Relaxed structures from a DFT study of F on N's site next to Li on Ga's site in GaN (P63mc)

They can include metastable forms and reference structures, such as a clean host or a free molecule. Learned potentials proposed many of the starting structures, and made any amorphous part.

A periodic cell (FGa149LiN149), relaxed in DD-r2SCAN (18.4% exact exchange):
300
Lattice="15.8551 0 0 -7.9275 13.7309 0 0 0 15.4707" pbc="T T T"
Ga 6.341 1.829 -0.001
Ga 9.513 1.829 -0.001
Ga -1.584 4.576 0.01
Ga 1.582 4.576 0.01
Ga 4.757 4.577 0.001
Ga 7.927 4.577 0
Ga 11.097 4.577 0.001
Ga -3.176 7.326 0.004
Ga -0.001 7.327 0.008
Ga 3.175 7.326 0.004
Ga 6.343 7.325 -0.001
Ga 9.511 7.325 -0.001
Ga -1.587 10.072 0.001
Ga 1.586 10.072 0.001
Ga -0.001 12.815 -0.001
N -0.001 1.833 1.939
N 3.174 1.831 1.944
N 6.342 1.831 1.944
N 9.511 1.831 1.944
N 12.68 1.831 1.944
N 4.758 4.578 1.945
N 7.927 4.577 1.945
N 11.096 4.578 1.945
N -3.173 7.324 1.948
N 3.172 7.324 1.948
N 6.341 7.322 1.944
N 9.512 7.322 1.944
N -4.757 10.068 1.943
N -1.586 10.069 1.946
N 1.585 10.069 1.946
N 4.756 10.068 1.943
N 7.927 10.066 1.94
N -6.342 12.811 1.94
N -3.171 12.814 1.942
N -0.001 12.815 1.944
N 3.17 12.814 1.942
N 6.341 12.811 1.94
N -1.587 4.579 1.957
N 1.586 4.579 1.957
N -0.001 7.325 1.951
Ga 1.585 0.912 2.563
Ga 4.757 0.913 2.575
Ga 7.927 0.915 2.577
Ga 11.096 0.913 2.575
Ga 14.269 0.912 2.563
Ga -0.001 3.655 2.577
Ga 3.176 3.658 2.574
Ga 6.343 3.66 2.577
Ga 9.511 3.66 2.577
Ga 12.678 3.658 2.574
Ga -1.588 6.412 2.578
Ga 1.587 6.412 2.578
Ga 4.758 6.408 2.579
Ga 7.927 6.408 2.577
Ga 11.095 6.408 2.579
Ga -3.174 9.157 2.578
Ga -0.001 9.158 2.58
Ga 3.172 9.157 2.578
Ga 6.342 9.155 2.576
Ga 9.511 9.155 2.576
Ga -4.758 11.9 2.574
Ga -1.587 11.902 2.578
Ga 1.586 11.902 2.578
Ga 4.757 11.9 2.574
Ga 7.927 11.899 2.571
N 1.588 0.91 4.51
N 4.758 0.913 4.519
N 7.927 0.915 4.521
N 11.096 0.913 4.519
N 14.265 0.91 4.51
N -0.001 3.659 4.543
N 3.176 3.661 4.521
N 6.343 3.66 4.522
N 9.511 3.66 4.522
N 12.677 3.661 4.521
N -1.588 6.414 4.527
N 1.586 6.414 4.527
N 4.757 6.408 4.525
N 7.927 6.407 4.523
N 11.097 6.408 4.525
N -3.172 9.155 4.524
N -0.001 9.155 4.526
N 3.17 9.155 4.524
N 6.341 9.153 4.521
N 9.512 9.153 4.521
N -4.755 11.899 4.518
N -1.586 11.9 4.523
N 1.585 11.9 4.523
N 4.753 11.899 4.518
N 7.927 11.898 4.514
Ga -0.001 1.799 5.135
Ga -1.604 4.584 5.127
Ga 1.603 4.584 5.127
Ga 3.171 1.823 5.152
Ga 6.341 1.827 5.156
Ga 9.513 1.827 5.156
Ga 12.683 1.823 5.152
Ga 4.762 4.577 5.155
Ga 7.927 4.577 5.155
Ga 11.092 4.577 5.155
Ga -3.178 7.329 5.156
Ga -0.001 7.329 5.155
Ga 3.177 7.329 5.156
Ga 6.343 7.326 5.156
Ga 9.51 7.326 5.156
Ga -4.76 10.072 5.156
Ga -1.588 10.073 5.157
Ga 1.586 10.073 5.157
Ga 4.758 10.072 5.156
Ga 7.927 10.072 5.156
Ga -6.343 12.81 5.153
Ga -3.174 12.815 5.157
Ga -0.001 12.816 5.157
Ga 3.172 12.815 5.157
Ga 6.341 12.81 5.153
N -0.001 1.815 7.097
N 3.173 1.833 7.087
N 6.342 1.83 7.099
N 9.512 1.83 7.099
N 12.681 1.833 7.087
N -1.593 4.581 7.106
N 1.591 4.581 7.106
N 4.756 4.578 7.102
N 7.927 4.578 7.1
N 11.098 4.578 7.102
N -3.172 7.322 7.104
N -0.001 7.323 7.106
N 3.17 7.322 7.104
N 6.341 7.322 7.102
N 9.513 7.322 7.102
N -4.758 10.068 7.099
N -1.586 10.069 7.102
N 1.585 10.069 7.102
N 4.757 10.068 7.099
N 7.927 10.067 7.099
N -6.345 12.811 7.086
N -3.174 12.816 7.101
N -0.001 12.815 7.101
N 3.172 12.816 7.101
N 6.343 12.811 7.086
Ga -0.001 3.644 7.483
Ga 4.753 0.915 7.741
Ga 7.927 0.915 7.736
Ga 11.101 0.915 7.741
Ga 3.183 3.644 7.725
Ga 12.671 3.644 7.725
Ga 6.345 3.657 7.731
Ga 9.509 3.657 7.731
Ga -1.588 6.42 7.728
Ga 1.587 6.42 7.728
Ga 4.76 6.408 7.735
Ga 7.927 6.408 7.734
Ga 11.094 6.408 7.735
Ga -3.175 9.161 7.733
Ga -0.001 9.162 7.736
Ga 3.174 9.161 7.733
Ga 6.343 9.157 7.736
Ga 9.511 9.157 7.736
Ga -4.765 11.904 7.741
Ga -1.589 11.904 7.736
Ga 1.588 11.904 7.736
Ga 4.763 11.904 7.741
Ga 7.927 11.904 7.737
Ga 1.598 0.901 7.778
Ga 14.256 0.901 7.778
F -0.001 3.822 9.632
N 1.651 0.887 9.654
N 4.775 0.92 9.681
N 7.927 0.915 9.679
N 11.079 0.92 9.681
N 14.203 0.887 9.654
N 3.172 3.655 9.673
N 6.347 3.658 9.677
N 9.507 3.658 9.677
N 12.682 3.655 9.673
N -1.582 6.412 9.679
N 1.581 6.412 9.679
N 4.754 6.404 9.682
N 7.927 6.405 9.679
N 11.1 6.404 9.682
N 6.341 9.15 9.68
N 9.512 9.15 9.68
N -3.169 9.155 9.678
N -0.001 9.15 9.682
N 3.168 9.155 9.678
N -4.752 11.885 9.68
N -1.584 11.899 9.679
N 1.583 11.899 9.679
N 4.75 11.885 9.68
N 7.927 11.897 9.676
Ga 3.146 1.793 10.316
Ga 6.344 1.824 10.317
Ga 9.509 1.824 10.317
Ga 12.708 1.793 10.316
Ga 4.781 4.572 10.316
Ga 7.927 4.577 10.315
Ga 11.073 4.572 10.316
Ga -3.189 7.346 10.318
Ga -0.001 7.336 10.33
Ga 3.188 7.347 10.318
Ga 6.345 7.326 10.315
Ga 9.508 7.326 10.315
Ga -4.762 10.075 10.314
Ga -1.587 10.076 10.315
Ga 1.586 10.076 10.315
Ga 4.761 10.075 10.314
Ga 7.927 10.08 10.311
Ga -6.346 12.849 10.302
Ga -3.179 12.818 10.308
Ga -0.001 12.817 10.313
Ga 3.177 12.818 10.308
Ga 6.345 12.849 10.302
Li -0.001 1.67 10.357
Ga -1.763 4.669 10.385
Ga 1.761 4.669 10.385
N -0.001 1.841 12.323
N 3.177 1.831 12.263
N 6.344 1.831 12.261
N 9.51 1.831 12.261
N 12.677 1.831 12.263
N -1.584 4.582 12.261
N 1.582 4.582 12.261
N 4.753 4.576 12.258
N 7.927 4.577 12.258
N 11.101 4.576 12.258
N -3.168 7.321 12.26
N -0.001 7.324 12.266
N 3.167 7.321 12.26
N 6.34 7.321 12.259
N 9.513 7.321 12.259
N -4.756 10.066 12.259
N -1.586 10.068 12.259
N 1.585 10.068 12.259
N 4.754 10.066 12.259
N 7.927 10.066 12.257
N -6.341 12.813 12.257
N -3.171 12.814 12.256
N -0.001 12.815 12.258
N 3.169 12.814 12.256
N 6.339 12.813 12.257
Ga 1.555 0.929 12.87
Ga 4.753 0.913 12.89
Ga 7.927 0.914 12.894
Ga 11.101 0.913 12.89
Ga 14.298 0.929 12.87
Ga -0.001 3.615 12.893
Ga 3.179 3.641 12.906
Ga 12.675 3.641 12.906
Ga 6.343 3.658 12.894
Ga 9.511 3.658 12.894
Ga -1.584 6.419 12.913
Ga 1.583 6.419 12.913
Ga 4.758 6.407 12.895
Ga 7.927 6.408 12.893
Ga 11.096 6.407 12.895
Ga -3.174 9.159 12.895
Ga -0.001 9.163 12.897
Ga 3.173 9.159 12.895
Ga 6.343 9.157 12.89
Ga 9.511 9.157 12.89
Ga -4.764 11.906 12.885
Ga -1.589 11.903 12.89
Ga 1.587 11.903 12.89
Ga 4.763 11.906 12.885
Ga 7.927 11.908 12.881
N 1.594 0.911 14.844
N 4.76 0.915 14.837
N 7.927 0.915 14.838
N 11.094 0.915 14.837
N 14.26 0.911 14.844
N -0.001 3.68 14.848
N 3.169 3.664 14.843
N 6.341 3.662 14.838
N 9.513 3.662 14.838
N 12.685 3.664 14.843
N -1.587 6.41 14.847
N 1.586 6.41 14.847
N 4.756 6.407 14.838
N 7.927 6.407 14.837
N 11.098 6.407 14.838
N -3.171 9.153 14.838
N -0.001 9.154 14.84
N 3.169 9.153 14.838
N 6.341 9.152 14.836
N 9.513 9.152 14.836
N -4.754 11.897 14.834
N -1.585 11.899 14.836
N 1.584 11.899 14.836
N 4.753 11.897 14.834
N 7.927 11.898 14.833
Ga -0.001 1.827 15.446
Ga 3.169 1.823 15.468
Ga 12.685 1.823 15.468
Ga -4.759 10.071 15.468
Ga 4.758 10.071 15.468
Ga 7.927 10.072 15.465
Ga -6.342 12.816 15.461
Ga -3.173 12.815 15.467
Ga 3.172 12.815 15.467
Ga 6.341 12.816 15.461

A periodic cell (FGa149LiN149), relaxed in r2SCAN:
300
Lattice="15.919 0 0 -7.9595 13.7863 0 0 0 15.5531" pbc="T T T"
Ga 6.367 1.836 0
Ga 9.551 1.836 0
Ga -1.59 4.594 0.01
Ga 1.589 4.594 0.01
Ga 4.776 4.595 0.002
Ga 7.959 4.595 0.001
Ga 11.142 4.595 0.002
Ga -3.189 7.356 0.005
Ga -0.001 7.357 0.008
Ga 3.188 7.356 0.005
Ga 6.368 7.355 0
Ga 9.549 7.355 0
Ga -1.594 10.112 0.002
Ga 1.593 10.112 0.002
Ga -0.001 12.867 0
N -0.001 1.84 1.948
N 7.959 10.107 1.95
N -6.368 12.863 1.95
N 6.366 12.863 1.95
N 3.187 1.839 1.954
N 6.368 1.838 1.953
N 9.55 1.838 1.953
N 12.731 1.839 1.954
N -1.594 4.597 1.965
N 1.592 4.597 1.965
N 4.777 4.597 1.955
N 7.959 4.596 1.954
N 11.141 4.597 1.955
N -3.186 7.353 1.957
N -0.001 7.354 1.959
N 3.184 7.353 1.957
N 6.367 7.352 1.954
N 9.551 7.352 1.954
N -4.776 10.108 1.952
N -1.593 10.11 1.955
N 1.591 10.11 1.955
N 4.775 10.108 1.952
N -3.184 12.866 1.951
N -0.001 12.866 1.954
N 3.182 12.866 1.951
Ga 1.591 0.915 2.579
Ga 4.776 0.917 2.59
Ga 7.959 0.918 2.592
Ga 11.141 0.917 2.59
Ga 14.326 0.915 2.579
Ga -0.001 3.67 2.591
Ga 3.189 3.673 2.588
Ga 6.368 3.674 2.592
Ga 9.549 3.674 2.592
Ga 12.729 3.673 2.588
Ga -1.595 6.437 2.592
Ga 1.593 6.437 2.592
Ga 4.778 6.434 2.593
Ga 7.959 6.434 2.592
Ga 11.14 6.434 2.593
Ga -3.186 9.194 2.593
Ga -0.001 9.195 2.594
Ga 3.185 9.194 2.593
Ga 6.368 9.192 2.591
Ga 9.55 9.192 2.591
Ga -4.777 11.948 2.589
Ga -1.593 11.95 2.592
Ga 1.592 11.95 2.592
Ga 4.776 11.948 2.589
Ga 7.959 11.947 2.587
N 1.595 0.914 4.534
N 4.777 0.917 4.542
N 7.959 0.918 4.545
N 11.141 0.917 4.542
N 14.323 0.914 4.534
N 3.189 3.676 4.544
N 6.368 3.675 4.546
N 9.55 3.675 4.546
N 12.729 3.676 4.544
N -1.594 6.439 4.549
N 1.593 6.439 4.549
N 4.776 6.434 4.548
N 7.959 6.433 4.546
N 11.142 6.434 4.548
N -3.185 9.192 4.547
N -0.001 9.192 4.549
N 3.183 9.192 4.547
N 6.367 9.19 4.544
N 9.551 9.19 4.544
N -4.774 11.947 4.541
N -1.592 11.948 4.546
N 1.591 11.948 4.546
N 4.773 11.947 4.541
N 7.959 11.946 4.537
N -0.001 3.674 4.564
Ga -0.001 1.807 5.164
Ga 3.184 1.831 5.181
Ga 6.367 1.835 5.184
Ga 9.551 1.835 5.184
Ga 12.734 1.831 5.181
Ga -1.61 4.602 5.155
Ga 1.609 4.602 5.155
Ga 4.781 4.595 5.183
Ga 7.959 4.595 5.183
Ga 11.137 4.595 5.183
Ga -3.191 7.358 5.184
Ga -0.001 7.359 5.183
Ga 3.189 7.358 5.184
Ga 6.369 7.355 5.185
Ga 9.549 7.355 5.185
Ga -4.779 10.113 5.184
Ga -1.594 10.113 5.185
Ga 1.593 10.113 5.185
Ga 4.778 10.113 5.184
Ga 7.959 10.112 5.184
Ga -6.368 12.861 5.182
Ga -3.186 12.867 5.186
Ga -0.001 12.867 5.185
Ga 3.185 12.867 5.186
Ga 6.367 12.861 5.182
N -0.001 1.82 7.135
N 3.186 1.84 7.124
N 6.368 1.837 7.136
N 9.55 1.837 7.136
N 12.731 1.84 7.124
N -1.6 4.6 7.142
N 1.598 4.6 7.142
N 4.775 4.596 7.139
N 7.959 4.596 7.137
N 11.143 4.596 7.139
N -3.184 7.351 7.141
N -0.001 7.353 7.142
N 3.183 7.351 7.141
N 6.367 7.352 7.138
N 9.551 7.352 7.138
N -4.777 10.109 7.136
N -1.593 10.11 7.139
N 1.591 10.11 7.139
N 4.776 10.109 7.136
N 7.959 10.107 7.136
N -6.37 12.862 7.124
N -3.187 12.867 7.138
N -0.001 12.866 7.138
N 3.185 12.867 7.138
N 6.369 12.862 7.124
Ga -0.001 3.658 7.524
Ga 1.606 0.904 7.822
Ga 4.773 0.918 7.783
Ga 7.959 0.918 7.778
Ga 11.145 0.918 7.783
Ga 14.312 0.904 7.822
Ga 3.196 3.659 7.767
Ga 6.37 3.671 7.773
Ga 9.547 3.671 7.773
Ga 12.722 3.659 7.767
Ga -1.594 6.445 7.77
Ga 1.593 6.445 7.77
Ga 4.779 6.434 7.777
Ga 7.959 6.434 7.776
Ga 11.139 6.434 7.777
Ga -3.188 9.197 7.775
Ga -0.001 9.199 7.778
Ga 3.187 9.197 7.775
Ga 6.369 9.194 7.778
Ga 9.549 9.194 7.778
Ga -4.784 11.951 7.783
Ga -1.595 11.952 7.778
Ga 1.594 11.952 7.778
Ga 4.782 11.951 7.783
Ga 7.959 11.952 7.779
N 1.654 0.893 9.706
N 4.794 0.924 9.732
N 7.959 0.918 9.73
N 11.123 0.924 9.732
N 14.264 0.893 9.706
N 3.186 3.669 9.723
N 6.372 3.673 9.727
N 9.545 3.673 9.727
N 12.732 3.668 9.723
F -0.001 3.822 9.685
N -1.588 6.438 9.729
N 1.587 6.438 9.729
N 4.774 6.43 9.733
N 7.959 6.431 9.73
N 11.144 6.43 9.733
N -3.182 9.191 9.728
N -0.001 9.187 9.732
N 3.18 9.191 9.728
N 6.367 9.187 9.73
N 9.551 9.187 9.73
N -4.771 11.933 9.731
N -1.591 11.947 9.73
N 1.59 11.947 9.73
N 4.77 11.933 9.731
N 7.959 11.946 9.727
Li -0.001 1.69 10.408
Ga 3.158 1.799 10.371
Ga 6.37 1.831 10.373
Ga 9.548 1.831 10.373
Ga 12.76 1.799 10.371
Ga 4.801 4.59 10.372
Ga 7.959 4.596 10.371
Ga 11.117 4.59 10.372
Ga -1.773 4.689 10.443
Ga 1.772 4.689 10.443
Ga -3.203 7.376 10.374
Ga -0.001 7.365 10.386
Ga 3.202 7.376 10.374
Ga 6.371 7.356 10.371
Ga 9.546 7.356 10.371
Ga -4.781 10.115 10.37
Ga -1.594 10.116 10.371
Ga 1.592 10.116 10.371
Ga 4.78 10.115 10.37
Ga 7.959 10.122 10.367
Ga -6.372 12.902 10.357
Ga -3.191 12.869 10.363
Ga -0.001 12.868 10.369
Ga 3.19 12.869 10.363
Ga 6.371 12.902 10.357
N 3.189 1.837 12.327
N 6.369 1.838 12.326
N 9.548 1.838 12.326
N 12.728 1.837 12.327
N -1.59 4.6 12.326
N 1.589 4.6 12.326
N 4.773 4.594 12.323
N 7.959 4.596 12.323
N 11.145 4.594 12.323
N -3.182 7.351 12.324
N -0.001 7.354 12.33
N 3.18 7.351 12.324
N 6.366 7.351 12.323
N 9.552 7.351 12.323
N -4.775 10.107 12.323
N -1.592 10.109 12.323
N 1.591 10.109 12.323
N 4.774 10.107 12.323
N 7.959 10.108 12.321
N -6.367 12.866 12.321
N -3.184 12.866 12.32
N -0.001 12.866 12.322
N 3.182 12.866 12.32
N 6.365 12.866 12.321
N -0.001 1.848 12.381
Ga 1.56 0.934 12.94
Ga 14.357 0.934 12.94
Ga 4.772 0.917 12.96
Ga 7.959 0.918 12.963
Ga 11.146 0.917 12.96
Ga -0.001 3.628 12.961
Ga 3.193 3.655 12.975
Ga 6.369 3.672 12.964
Ga 9.549 3.672 12.964
Ga 12.725 3.655 12.975
Ga -1.591 6.445 12.983
Ga 1.59 6.445 12.983
Ga 4.777 6.433 12.964
Ga 7.959 6.434 12.962
Ga 11.14 6.433 12.964
Ga -3.187 9.196 12.965
Ga -0.001 9.2 12.967
Ga 3.186 9.196 12.965
Ga 6.369 9.194 12.96
Ga 9.549 9.194 12.96
Ga -4.784 11.954 12.955
Ga -1.595 11.951 12.96
Ga 1.594 11.951 12.96
Ga 4.783 11.954 12.955
Ga 7.959 11.957 12.95
N 1.6 0.915 14.922
N 4.779 0.918 14.915
N 7.959 0.918 14.916
N 11.139 0.918 14.915
N 14.318 0.915 14.922
N -0.001 3.694 14.925
N 3.182 3.678 14.921
N 6.367 3.677 14.916
N 9.551 3.677 14.916
N 12.736 3.678 14.921
N -1.594 6.436 14.925
N 1.592 6.436 14.925
N 4.775 6.433 14.916
N 7.959 6.433 14.915
N 11.143 6.433 14.916
N -3.184 9.19 14.916
N -0.001 9.191 14.918
N 3.182 9.19 14.916
N 6.367 9.189 14.914
N 9.551 9.189 14.914
N -4.774 11.945 14.912
N -1.592 11.947 14.914
N 1.59 11.947 14.914
N 4.773 11.945 14.912
N 7.959 11.946 14.911
Ga -0.001 1.835 15.53
Ga 7.959 10.113 15.549
Ga -6.368 12.868 15.545
Ga -3.186 12.866 15.55
Ga 3.185 12.866 15.55
Ga 6.367 12.868 15.545
Ga 3.181 1.83 15.551
Ga 12.737 1.83 15.551
Ga -4.778 10.112 15.551
Ga 4.777 10.112 15.551

A periodic cell (FGa149LiN149, charge +1, net moment 1 μB), relaxed in HSEsol:
300
Lattice="15.8109 0 0 -7.9054 13.6926 0 0 0 15.4283" pbc="T T T"
Ga -0.001 1.819 -0.001
Ga 3.17 1.822 0.004
Ga 6.326 1.824 0.001
Ga 9.483 1.824 0.001
Ga 12.64 1.822 0.004
Ga -1.589 4.566 0.016
Ga 1.587 4.566 0.016
Ga 4.748 4.566 0.003
Ga 7.905 4.565 0
Ga 11.061 4.566 0.003
Ga -3.169 7.306 0.005
Ga -0.001 7.307 0.008
Ga 3.167 7.306 0.005
Ga 6.326 7.304 0
Ga 9.484 7.304 0
Ga -4.745 10.04 -0.001
Ga -1.583 10.043 0.001
Ga 1.581 10.043 0.001
Ga 4.743 10.04 -0.001
Ga -3.162 12.777 -0.001
Ga -0.001 12.778 -0.001
Ga 3.16 12.777 -0.001
N -0.001 1.827 1.94
N 3.163 1.825 1.94
N 6.324 1.826 1.938
N 9.486 1.826 1.938
N 12.647 1.825 1.94
N 4.744 4.565 1.94
N 7.905 4.565 1.938
N 11.066 4.565 1.94
N -3.164 7.303 1.941
N -0.001 7.303 1.943
N 3.162 7.303 1.941
N 6.324 7.302 1.938
N 9.486 7.302 1.938
N -4.744 10.041 1.937
N -1.582 10.041 1.939
N 1.581 10.041 1.939
N 4.743 10.041 1.937
N 7.905 10.041 1.936
N -6.325 12.778 1.936
N -3.163 12.779 1.937
N -0.001 12.779 1.938
N 3.161 12.779 1.937
N 6.324 12.778 1.936
N -1.58 4.563 1.952
N 1.579 4.563 1.952
Ga 1.583 0.908 2.567
Ga 4.746 0.909 2.571
Ga 7.905 0.911 2.57
Ga 11.063 0.909 2.571
Ga 14.226 0.908 2.567
Ga -0.001 3.646 2.581
Ga 3.169 3.648 2.57
Ga 6.326 3.65 2.57
Ga 9.483 3.65 2.57
Ga 12.641 3.648 2.57
Ga -1.584 6.396 2.571
Ga 1.583 6.396 2.571
Ga 4.746 6.391 2.572
Ga 7.905 6.39 2.57
Ga 11.064 6.391 2.572
Ga -3.164 9.132 2.571
Ga -0.001 9.134 2.572
Ga 3.163 9.132 2.571
Ga 6.325 9.129 2.57
Ga 9.485 9.129 2.57
Ga -4.743 11.866 2.57
Ga -1.582 11.868 2.571
Ga 1.58 11.868 2.571
Ga 4.742 11.866 2.57
Ga 7.905 11.865 2.57
N 1.583 0.909 4.506
N 4.743 0.912 4.508
N 7.905 0.912 4.508
N 11.067 0.912 4.508
N 14.226 0.909 4.506
N -0.001 3.648 4.541
N 3.168 3.649 4.51
N 12.642 3.649 4.51
N 6.325 3.651 4.509
N 9.484 3.651 4.509
N -1.583 6.397 4.513
N 1.582 6.397 4.513
N 4.744 6.39 4.511
N 7.905 6.39 4.509
N 11.066 6.39 4.511
N -3.163 9.131 4.51
N -0.001 9.13 4.511
N 3.162 9.131 4.51
N 6.324 9.129 4.508
N 9.485 9.129 4.508
N -4.743 11.868 4.507
N -1.582 11.868 4.509
N 1.581 11.868 4.509
N 4.742 11.868 4.507
N 7.905 11.868 4.507
Ga -0.001 1.792 5.129
Ga 3.164 1.819 5.142
Ga 6.325 1.823 5.14
Ga 9.485 1.823 5.14
Ga 12.645 1.819 5.142
Ga -1.604 4.575 5.112
Ga 1.603 4.575 5.112
Ga 4.751 4.566 5.14
Ga 7.905 4.565 5.139
Ga 11.058 4.566 5.14
Ga -3.171 7.311 5.14
Ga -0.001 7.311 5.139
Ga 3.169 7.311 5.14
Ga 6.326 7.306 5.141
Ga 9.483 7.306 5.141
Ga -4.747 10.044 5.141
Ga -1.583 10.046 5.141
Ga 1.582 10.046 5.141
Ga 4.745 10.044 5.141
Ga 7.905 10.043 5.142
Ga -6.324 12.775 5.146
Ga -3.163 12.779 5.143
Ga -0.001 12.78 5.141
Ga 3.162 12.779 5.143
Ga 6.323 12.775 5.146
N -0.001 1.811 7.095
N 3.163 1.827 7.076
N 6.324 1.826 7.078
N 9.485 1.826 7.078
N 12.646 1.827 7.076
N -1.593 4.572 7.088
N 1.591 4.572 7.088
N 4.744 4.567 7.082
N 7.905 4.567 7.079
N 11.066 4.567 7.082
N -3.164 7.304 7.082
N -0.001 7.305 7.084
N 3.163 7.304 7.082
N 6.324 7.304 7.081
N 9.486 7.304 7.081
N -4.745 10.042 7.079
N -1.582 10.042 7.081
N 1.581 10.042 7.081
N 4.744 10.042 7.079
N 7.905 10.042 7.08
N -6.327 12.781 7.078
N -3.164 12.78 7.081
N -0.001 12.78 7.08
N 3.163 12.78 7.081
N 6.325 12.781 7.078
Ga -0.001 3.644 7.435
Ga 4.746 0.911 7.717
Ga 7.905 0.912 7.711
Ga 11.064 0.911 7.717
Ga 3.179 3.638 7.702
Ga 6.329 3.648 7.707
Ga 9.481 3.648 7.707
Ga 12.63 3.638 7.702
Ga -1.585 6.409 7.702
Ga 1.583 6.409 7.702
Ga 4.748 6.393 7.711
Ga 7.905 6.392 7.711
Ga 11.061 6.393 7.711
Ga -3.166 9.137 7.709
Ga -0.001 9.139 7.712
Ga 3.165 9.137 7.709
Ga 6.326 9.132 7.712
Ga 9.484 9.132 7.712
Ga -4.748 11.869 7.718
Ga -1.583 11.871 7.712
Ga 1.582 11.871 7.712
Ga 4.746 11.869 7.718
Ga 7.905 11.87 7.718
Ga 1.599 0.901 7.762
Ga 14.211 0.901 7.762
N 7.905 0.911 9.65
N 3.168 3.645 9.647
N 6.33 3.648 9.648
N 9.479 3.648 9.648
N 12.642 3.645 9.647
F -0.001 3.766 9.649
N -1.577 6.398 9.649
N 1.576 6.398 9.649
N -3.161 9.132 9.649
N 3.159 9.132 9.649
N 1.638 0.898 9.655
N 4.764 0.916 9.653
N 11.046 0.916 9.653
N 14.171 0.898 9.655
N 4.741 6.387 9.654
N 7.905 6.389 9.651
N 11.069 6.388 9.654
N -0.001 9.126 9.653
N 6.324 9.126 9.652
N 9.486 9.126 9.652
N -4.74 11.857 9.654
N -1.58 11.866 9.651
N 1.579 11.866 9.651
N 4.738 11.857 9.654
N 7.905 11.867 9.654
Li -0.001 1.756 10.118
Ga 3.156 1.793 10.283
Ga 6.331 1.821 10.285
Ga 9.478 1.821 10.285
Ga 12.653 1.793 10.283
Ga 4.774 4.563 10.286
Ga 7.905 4.566 10.284
Ga 11.035 4.563 10.286
Ga -1.77 4.668 10.348
Ga 1.769 4.668 10.348
Ga -3.184 7.33 10.286
Ga -0.001 7.32 10.299
Ga 3.183 7.33 10.286
Ga 6.329 7.307 10.284
Ga 9.481 7.307 10.284
Ga -4.749 10.046 10.283
Ga -1.582 10.049 10.284
Ga 1.581 10.049 10.284
Ga 4.747 10.046 10.283
Ga 7.905 10.049 10.282
Ga -6.327 12.806 10.271
Ga -3.166 12.78 10.278
Ga -0.001 12.781 10.283
Ga 3.165 12.78 10.278
Ga 6.326 12.806 10.271
N 3.176 1.826 12.229
N 6.329 1.828 12.225
N 9.481 1.828 12.225
N 12.634 1.826 12.229
N -1.583 4.566 12.222
N 1.582 4.566 12.222
N 4.74 4.563 12.223
N 7.905 4.565 12.223
N 11.07 4.563 12.223
N -3.161 7.299 12.222
N -0.001 7.301 12.23
N 3.16 7.299 12.222
N 6.323 7.3 12.223
N 9.486 7.3 12.223
N -4.742 10.033 12.223
N -1.582 10.038 12.223
N 1.58 10.038 12.223
N 4.741 10.033 12.223
N 7.905 10.037 12.222
N -6.321 12.766 12.223
N -3.161 12.777 12.222
N -0.001 12.779 12.223
N 3.16 12.777 12.222
N 6.319 12.766 12.223
N -0.001 1.822 12.442
Ga 1.632 0.875 12.856
Ga 4.757 0.906 12.856
Ga 7.905 0.91 12.858
Ga 11.052 0.906 12.856
Ga 14.177 0.875 12.856
Ga 3.18 3.634 12.875
Ga 6.329 3.649 12.859
Ga 9.481 3.649 12.859
Ga 12.629 3.634 12.875
Ga -0.001 3.693 12.874
Ga -1.585 6.412 12.877
Ga 1.584 6.412 12.877
Ga 4.747 6.39 12.859
Ga 7.905 6.39 12.857
Ga 11.062 6.39 12.859
Ga -3.164 9.132 12.859
Ga -0.001 9.138 12.861
Ga 3.162 9.132 12.859
Ga 6.325 9.127 12.855
Ga 9.484 9.127 12.855
Ga -4.739 11.857 12.851
Ga -1.581 11.867 12.855
Ga 1.58 11.867 12.855
Ga 4.738 11.857 12.851
Ga 7.905 11.862 12.851
N 1.585 0.91 14.8
N 4.745 0.911 14.796
N 7.905 0.911 14.796
N 11.064 0.911 14.796
N 14.225 0.91 14.8
N -0.001 3.659 14.802
N 3.16 3.652 14.803
N 6.323 3.651 14.796
N 9.486 3.651 14.796
N 12.65 3.652 14.803
N -1.582 6.388 14.804
N 1.58 6.388 14.804
N 4.742 6.389 14.795
N 7.905 6.389 14.795
N 11.068 6.389 14.795
N -3.161 9.126 14.796
N -0.001 9.126 14.797
N 3.16 9.126 14.796
N 6.323 9.127 14.794
N 9.486 9.127 14.794
N -4.742 11.864 14.792
N -1.581 11.865 14.794
N 1.58 11.865 14.794
N 4.74 11.864 14.792
N 7.905 11.864 14.793
Ga 7.905 10.038 15.426
Ga -6.324 12.768 15.427
Ga 6.323 12.768 15.427
